Relaxed structures: amorphous Zr82Ti18 oxide

A learned potential made each cell by melting and quenching, and DFT then relaxed it at 0 K.

A cell of the glass, with its volume free (O66Ti6Zr27), relaxed in r2SCAN+rVV10:
99
Lattice="10.6464 0 0 0 10.6464 0 0 0 10.6464" pbc="T T T"
Zr 0.175 8.234 0.054
Zr 8.798 1.273 0.349
Zr 3.509 2.519 0.273
Ti 1.099 0.701 0.398
O 1.402 6.645 0.373
O 3.434 8.823 0.684
O 6.244 7.106 0.817
O 6.754 0.988 0.954
O 2.628 0.958 1.335
O 1.004 9.69 1.381
O 8.8 10.091 1.382
O 10.519 1.318 1.679
O 8.342 2.821 1.66
O 4.836 2.596 1.82
O 4.204 5.815 1.759
Zr 6.874 9.438 1.768
O 2.453 3.703 1.913
Zr 2.011 5.774 2.087
O 10.168 7.964 2.155
Zr 3.01 9.749 2.451
Zr 6.631 2.134 2.69
O 8.136 5.402 2.681
Zr 6.15 6.198 2.733
O 5.097 9.867 2.678
O 2.522 7.611 2.929
Zr 9.427 3.889 3.002
O 0.171 5.403 2.961
Zr 10.258 10.075 2.996
O 7.379 7.892 3.073
O 7.176 0.315 3.423
Zr 3.649 3.202 3.486
Zr 9.248 7.057 3.595
O 3.342 1.108 3.696
O 5.511 4.381 3.656
O 1.444 10.05 3.76
O 7.849 3.019 4.193
O 2.741 5.379 4.188
O 5.136 6.909 4.365
O 10.35 1.025 4.502
O 5.447 2.078 4.481
Ti 3.252 7.206 4.581
O 9.657 8.839 4.619
O 3.706 9.148 4.573
Zr 5.412 10.566 4.658
O 2.022 3.042 4.798
O 10.101 3.708 4.895
Zr 1.842 1.004 5.04
O 7.507 5.839 5.218
O 10.152 6.412 5.438
Zr 6.282 3.795 5.508
Zr 1.126 4.802 5.558
Zr 9.012 1.966 5.662
O 1.793 7.639 5.719
O 6.4 9.156 5.791
O 3.908 0.272 6.121
O 7.493 0.817 6.201
Zr 6.062 7.182 6.28
O 1.263 9.964 6.422
Zr 10.548 8.292 6.517
Ti 3.056 9.153 6.463
O 4.082 7.62 6.587
Ti 8.748 5.667 6.684
O 7.944 3.635 6.803
O 5.245 2.794 7.035
O 2.097 1.648 7.055
O 5.861 5.271 7.055
O 8.425 7.5 7.097
O 10.351 4.843 7.246
O 2.264 4.991 7.154
O 10.139 2.121 7.31
O 9.639 9.969 7.382
Zr 7.565 9.901 7.464
Zr 3.934 1.293 7.972
O 5.711 0.102 8.084
Zr 0.653 0.62 8.094
O 3.117 9.808 8.214
O 6.232 8.018 8.338
O 0.628 7.46 8.446
Zr 6.446 3.794 8.5
O 8.238 5.31 8.64
Zr 9.695 3.576 8.758
Zr 1.723 5.772 8.904
O 7.929 0.178 9.325
O 3.633 6.957 9.374
O 2.185 1.677 9.539
O 5.163 2.508 9.543
O 7.915 2.792 9.567
Zr 7.332 6.929 9.645
Zr 4.335 8.962 9.65
O 0.65 9.992 9.696
Ti 6.138 0.692 9.85
O 10.366 1.719 9.78
O 0.441 4.472 9.775
O 6.006 5.188 9.909
O 4.282 0.434 10.07
O 3.276 4.506 10.12
O 8.944 7.775 10.276
O 6.146 9.454 10.517
Ti 4.43 5.836 10.571
